Relaxed structures from a DFT study of Al(Me-amd)(CH3)2 adsorbed on Co(0001)

They can include metastable forms and reference structures, such as a clean host or a free molecule. Learned potentials proposed many of the starting structures, and made any amorphous part.

A slab (AlC6Co64H15N2, net moment 102.7 μB), relaxed in rev-vdW-DF2 with the first 32 atoms held:
88
Lattice="9.913 0 0 -4.9565 8.5849 0 0 0 25" pbc="T T F"
Co 0 1.431 6
Co 2.478 1.431 6
Co 4.957 1.431 6
Co 7.435 1.431 6
Co -1.239 3.577 6
Co 1.239 3.577 6
Co 3.717 3.577 6
Co 6.196 3.577 6
Co -2.478 5.723 6
Co 0 5.723 6
Co 2.478 5.723 6
Co 4.957 5.723 6
Co -3.717 7.87 6
Co -1.239 7.87 6
Co 1.239 7.87 6
Co 3.717 7.87 6
Co 1.239 0.715 8.001
Co 3.717 0.715 8.001
Co 6.196 0.715 8.001
Co 8.674 0.715 8.001
Co 0 2.862 8.001
Co 2.478 2.862 8.001
Co 4.957 2.862 8.001
Co 7.435 2.862 8.001
Co -1.239 5.008 8.001
Co 1.239 5.008 8.001
Co 3.717 5.008 8.001
Co 6.196 5.008 8.001
Co -2.478 7.154 8.001
Co 0 7.154 8.001
Co 2.478 7.154 8.001
Co 4.957 7.154 8.001
Co 2.481 1.426 10.019
Co 4.957 1.434 10.014
Co 7.455 1.425 10.034
Co 1.231 3.563 10.025
Co 3.724 3.58 10.026
Co 6.209 3.576 10.04
Co -2.467 5.708 10.042
Co -0.005 5.713 10.035
Co 2.499 5.724 10.017
Co 4.968 5.721 10.04
Co -3.716 7.864 10.025
Co -1.229 7.86 10.029
Co 1.235 7.851 10.02
Co -0.018 1.442 10.08
Co -1.236 3.586 10.098
Co 3.731 7.896 10.063
Co 1.25 0.699 11.949
Co 3.712 0.719 11.947
Co 6.169 0.689 11.906
Co 2.511 2.854 11.944
Co 1.286 5.002 11.923
Co -2.508 7.172 11.948
Co 7.387 2.814 12.02
Co 4.939 2.862 11.96
Co 3.737 5.008 11.977
Co 6.21 4.988 11.991
Co 0.009 7.138 11.992
Co 2.504 7.143 11.952
Co 4.965 7.14 11.979
Co 0.071 2.885 12.063
Co -1.234 5.092 12.093
Co 8.689 0.715 12.206
N 7.801 1.645 13.792
C -0.648 6.086 13.83
H 0.027 7.022 13.766
C -0.744 1.415 14.092
N -0.058 2.667 14.08
Al -1.666 3.795 14.059
H 5.793 1.254 14.289
H -1.508 6.474 14.403
H -0.021 5.498 14.537
H 1.949 2.1 14.552
C 6.798 1.007 14.669
H 1.56 3.819 14.732
H 1.945 8.496 14.688
C 1.16 2.806 14.877
H 4.086 8.013 14.924
H 0.734 0.168 15.027
C 9.57 0.373 15.103
H 6.886 1.399 15.697
H 6.386 3.983 15.813
C 7.477 4.139 15.843
H 0.958 2.65 15.952
H 9.351 0.721 16.131
H -2.263 5.166 16.195
H 7.89 3.456 16.605

A slab (AlC6Co64H15N2, net moment 103.5 μB), relaxed in rev-vdW-DF2 with the first 32 atoms held:
88
Lattice="9.913 0 0 -4.9565 8.5849 0 0 0 25" pbc="T T F"
Co 0 1.431 6
Co 2.478 1.431 6
Co 4.957 1.431 6
Co 7.435 1.431 6
Co -1.239 3.577 6
Co 1.239 3.577 6
Co 3.717 3.577 6
Co 6.196 3.577 6
Co -2.478 5.723 6
Co 0 5.723 6
Co 2.478 5.723 6
Co 4.957 5.723 6
Co -3.717 7.87 6
Co -1.239 7.87 6
Co 1.239 7.87 6
Co 3.717 7.87 6
Co 1.239 0.715 8.001
Co 3.717 0.715 8.001
Co 6.196 0.715 8.001
Co 8.674 0.715 8.001
Co 0 2.862 8.001
Co 2.478 2.862 8.001
Co 4.957 2.862 8.001
Co 7.435 2.862 8.001
Co -1.239 5.008 8.001
Co 1.239 5.008 8.001
Co 3.717 5.008 8.001
Co 6.196 5.008 8.001
Co -2.478 7.154 8.001
Co 0 7.154 8.001
Co 2.478 7.154 8.001
Co 4.957 7.154 8.001
Co 0.007 1.423 10.03
Co 2.483 1.423 10.032
Co 4.967 1.426 10.03
Co 7.442 1.427 10.031
Co 1.25 3.571 10.024
Co 3.722 3.571 10.024
Co 2.488 5.723 10.023
Co -3.71 7.857 10.039
Co -1.231 7.863 10.026
Co 1.246 7.862 10.032
Co 3.72 7.865 10.022
Co -1.23 3.595 10.051
Co 6.204 3.597 10.059
Co -2.469 5.701 10.11
Co -0.015 5.706 10.05
Co 4.987 5.709 10.058
Co 1.269 5.003 11.949
Co 1.24 0.709 11.986
Co 3.726 0.722 11.968
Co 6.201 0.706 11.978
Co 8.68 0.705 11.973
Co 0.018 2.833 11.95
Co 2.482 2.847 11.963
Co 4.951 2.843 11.954
Co 7.444 2.826 11.951
Co 3.708 5.002 11.952
Co -2.473 7.193 11.986
Co 0.01 7.163 11.953
Co 2.487 7.154 11.966
Co 4.947 7.168 11.966
Co -1.218 4.996 12.123
Co 6.186 5 12.16
N -1.265 4.712 14.087
N 6.325 4.756 14.238
H 0.749 5.281 14.235
Al -3.805 6.793 14.215
H 4.243 4.503 14.406
H -1.232 7.512 14.63
H 5.168 3.009 14.673
H 0.427 3.637 14.841
C -2.353 4.418 14.764
C 0.023 4.664 14.792
C 5.157 4.098 14.862
H 3.512 6.774 14.87
C -2.214 7.6 15.118
C 4.45 7.206 15.249
H 2.54 0.09 15.258
H 4.321 8.301 15.27
H -0.048 5.087 15.807
H 5.098 4.28 15.948
H 7.013 2.809 16.06
C 7.605 3.736 16.104
H -2.138 7.139 16.123
H 4.595 6.865 16.292
H -1.291 3.467 16.397
H 7.163 4.367 16.891

A slab (AlC6Co64H15N2, net moment 102.6 μB), relaxed in rev-vdW-DF2 with the first 32 atoms held:
88
Lattice="9.913 0 0 -4.9565 8.5849 0 0 0 25" pbc="T T F"
Co 0 1.431 6
Co 2.478 1.431 6
Co 4.957 1.431 6
Co 7.435 1.431 6
Co -1.239 3.577 6
Co 1.239 3.577 6
Co 3.717 3.577 6
Co 6.196 3.577 6
Co -2.478 5.723 6
Co 0 5.723 6
Co 2.478 5.723 6
Co 4.957 5.723 6
Co -3.717 7.87 6
Co -1.239 7.87 6
Co 1.239 7.87 6
Co 3.717 7.87 6
Co 1.239 0.715 8.001
Co 3.717 0.715 8.001
Co 6.196 0.715 8.001
Co 8.674 0.715 8.001
Co 0 2.862 8.001
Co 2.478 2.862 8.001
Co 4.957 2.862 8.001
Co 7.435 2.862 8.001
Co -1.239 5.008 8.001
Co 1.239 5.008 8.001
Co 3.717 5.008 8.001
Co 6.196 5.008 8.001
Co -2.478 7.154 8.001
Co 0 7.154 8.001
Co 2.478 7.154 8.001
Co 4.957 7.154 8.001
Co 2.465 1.414 10.029
Co 4.958 1.438 10.021
Co 1.236 3.576 10.016
Co 3.736 3.572 10.026
Co 6.207 3.571 10.037
Co -2.467 5.718 10.03
Co -0.003 5.715 10.034
Co 2.484 5.717 10.018
Co 4.963 5.728 10.023
Co -1.23 7.864 10.024
Co 1.24 7.863 10.02
Co 3.72 7.885 10.031
Co 0.007 1.41 10.088
Co 7.455 1.441 10.061
Co -1.235 3.555 10.074
Co -3.705 7.889 10.052
Co 3.712 0.689 11.943
Co 6.165 0.671 11.927
Co 2.516 2.87 11.903
Co 2.47 7.127 11.945
Co 4.971 7.149 11.945
Co 0.06 2.884 12.018
Co 4.968 2.858 11.993
Co -1.229 5 12.004
Co 1.243 5.027 11.954
Co 3.718 5.027 11.951
Co 6.204 5.054 11.954
Co -0.01 7.138 11.974
Co -2.464 7.154 11.969
Co 8.612 0.677 12.055
Co 7.363 2.903 12.087
Co 1.222 0.708 12.204
N 0.867 1.939 13.783
H 5.045 2.793 13.764
C 6.196 2.899 13.826
C 0.366 0.643 14.084
N 8.853 0.688 14.077
Al -1.226 2.639 14.063
H 2.205 3.478 14.301
H 6.297 3.835 14.402
H 6.385 2.059 14.53
H 3.383 7.253 14.556
H 2.811 1.844 14.694
C 1.915 2.482 14.672
H 2.084 8.446 14.716
H -2.812 8.332 14.917
C 3.161 8.29 14.873
H 5.651 7.324 15.023
C -3.893 8.356 15.097
H 1.523 2.593 15.698
C -1.134 3.477 15.847
H -0.439 4.332 15.824
H 3.384 8.394 15.95
H 0.875 0.137 16.125
H -2.107 3.858 16.192
H -0.767 2.771 16.611

A slab (AlC6Co64H15N2, net moment 103.4 μB), relaxed in rev-vdW-DF2 with the first 32 atoms held:
88
Lattice="9.913 0 0 -4.9565 8.5849 0 0 0 25" pbc="T T F"
Co 0 1.431 6
Co 2.478 1.431 6
Co 4.957 1.431 6
Co 7.435 1.431 6
Co -1.239 3.577 6
Co 1.239 3.577 6
Co 3.717 3.577 6
Co 6.196 3.577 6
Co -2.478 5.723 6
Co 0 5.723 6
Co 2.478 5.723 6
Co 4.957 5.723 6
Co -3.717 7.87 6
Co -1.239 7.87 6
Co 1.239 7.87 6
Co 3.717 7.87 6
Co 1.239 0.715 8.001
Co 3.717 0.715 8.001
Co 6.196 0.715 8.001
Co 8.674 0.715 8.001
Co 0 2.862 8.001
Co 2.478 2.862 8.001
Co 4.957 2.862 8.001
Co 7.435 2.862 8.001
Co -1.239 5.008 8.001
Co 1.239 5.008 8.001
Co 3.717 5.008 8.001
Co 6.196 5.008 8.001
Co -2.478 7.154 8.001
Co 0 7.154 8.001
Co 2.478 7.154 8.001
Co 4.957 7.154 8.001
Co 4.963 1.431 10.022
Co -1.233 3.569 10.028
Co 1.244 3.567 10.038
Co 3.728 3.574 10.02
Co 6.202 3.569 10.032
Co -2.475 5.717 10.031
Co 0.009 5.716 10.031
Co 2.485 5.717 10.031
Co 4.963 5.72 10.03
Co -1.23 7.863 10.024
Co 1.244 7.865 10.024
Co 0.006 1.408 10.11
Co 2.461 1.416 10.055
Co 7.465 1.415 10.052
Co -3.711 7.889 10.059
Co 3.724 7.888 10.051
Co 6.174 0.713 11.949
Co 2.472 7.128 11.95
Co 3.733 0.709 11.951
Co 0.003 2.899 11.988
Co 2.496 2.875 11.961
Co 4.955 2.861 11.966
Co 7.432 2.875 11.954
Co -1.238 5.015 11.968
Co 1.249 5.002 11.986
Co 3.718 4.997 11.973
Co 6.197 4.999 11.978
Co -2.462 7.133 11.956
Co 0.006 7.141 11.963
Co 4.959 7.119 11.951
Co 8.658 0.707 12.123
Co 1.251 0.703 12.163
N 8.693 0.455 14.092
N 1.104 0.461 14.24
H 6.684 1.044 14.211
Al 1.366 2.492 14.214
H 3.179 0.145 14.395
H -1.196 3.266 14.61
H -2.747 7.269 14.692
C 9.775 0.161 14.776
C 7.402 0.44 14.791
H 3.95 2.401 14.889
H 2.034 8.003 14.872
C -2.7 8.36 14.865
C -0.215 3.337 15.101
H 0.01 4.409 15.234
C 3.025 2.867 15.258
H 3.19 3.958 15.267
H 7.471 0.896 15.792
H -2.627 8.556 15.947
H -0.305 2.886 16.109
H 5.318 7.156 16.116
C 4.765 8.107 16.137
H 2.866 2.544 16.305
H 3.742 7.891 16.453
H 0.287 0.16 16.898

A slab (AlC6Co64H15N2, net moment 103.1 μB), relaxed in rev-vdW-DF2 with the first 32 atoms held:
88
Lattice="9.913 0 0 -4.9565 8.5849 0 0 0 25" pbc="T T F"
Co 0 1.431 6
Co 2.478 1.431 6
Co 4.957 1.431 6
Co 7.435 1.431 6
Co -1.239 3.577 6
Co 1.239 3.577 6
Co 3.717 3.577 6
Co 6.196 3.577 6
Co -2.478 5.723 6
Co 0 5.723 6
Co 2.478 5.723 6
Co 4.957 5.723 6
Co -3.717 7.87 6
Co -1.239 7.87 6
Co 1.239 7.87 6
Co 3.717 7.87 6
Co 1.239 0.715 8.001
Co 3.717 0.715 8.001
Co 6.196 0.715 8.001
Co 8.674 0.715 8.001
Co 0 2.862 8.001
Co 2.478 2.862 8.001
Co 4.957 2.862 8.001
Co 7.435 2.862 8.001
Co -1.239 5.008 8.001
Co 1.239 5.008 8.001
Co 3.717 5.008 8.001
Co 6.196 5.008 8.001
Co -2.478 7.154 8.001
Co 0 7.154 8.001
Co 2.478 7.154 8.001
Co 4.957 7.154 8.001
Co 2.484 1.434 10.017
Co 4.965 1.437 10.029
Co 7.44 1.428 10.007
Co 1.229 3.561 10.043
Co 3.733 3.591 10.026
Co 6.2 3.589 10.024
Co -2.464 5.71 10.044
Co -0.002 5.718 10.042
Co 2.485 5.717 10.02
Co -3.719 7.87 10.049
Co -1.234 7.872 10.026
Co 1.239 7.87 10.024
Co 0 1.427 10.076
Co -1.214 3.564 10.072
Co 4.971 5.748 10.061
Co 3.732 7.869 10.063
Co 7.413 2.848 11.947
Co 2.529 2.882 11.94
Co 2.431 7.119 11.949
Co 1.321 0.717 12.015
Co 3.736 0.712 11.961
Co 6.181 0.708 11.958
Co 8.594 0.695 12.024
Co 4.977 2.873 11.968
Co -1.237 4.976 12.031
Co 1.242 5.006 11.95
Co 3.734 5.035 11.969
Co 6.195 5.022 11.988
Co -2.457 7.136 11.956
Co -0.009 7.145 11.969
Co 0.051 2.826 12.107
Co 4.964 7.232 12.108
N 9.489 0.011 13.608
C 0.686 0.861 13.94
N 0.365 2.26 14.095
H 2.426 2.85 14.26
Al -1.419 3.13 14.259
H 2.972 7.434 14.436
C 1.441 3.034 14.744
H 1.225 4.105 14.664
H -0.547 5.668 14.677
H -3.148 7.793 14.742
H 6.729 1.173 14.762
C 3.925 7.884 14.756
C 1.666 0.278 14.948
H 2.652 0.755 14.897
H 4.577 7.079 15.133
C 7.038 2.136 15.192
H 6.152 2.794 15.197
C -1.172 4.9 15.159
H -2.175 5.338 15.301
H 8.678 0.009 15.574
H 1.533 2.769 15.812
H 1.283 0.391 15.981
H 7.333 1.972 16.246
H -0.749 4.713 16.165
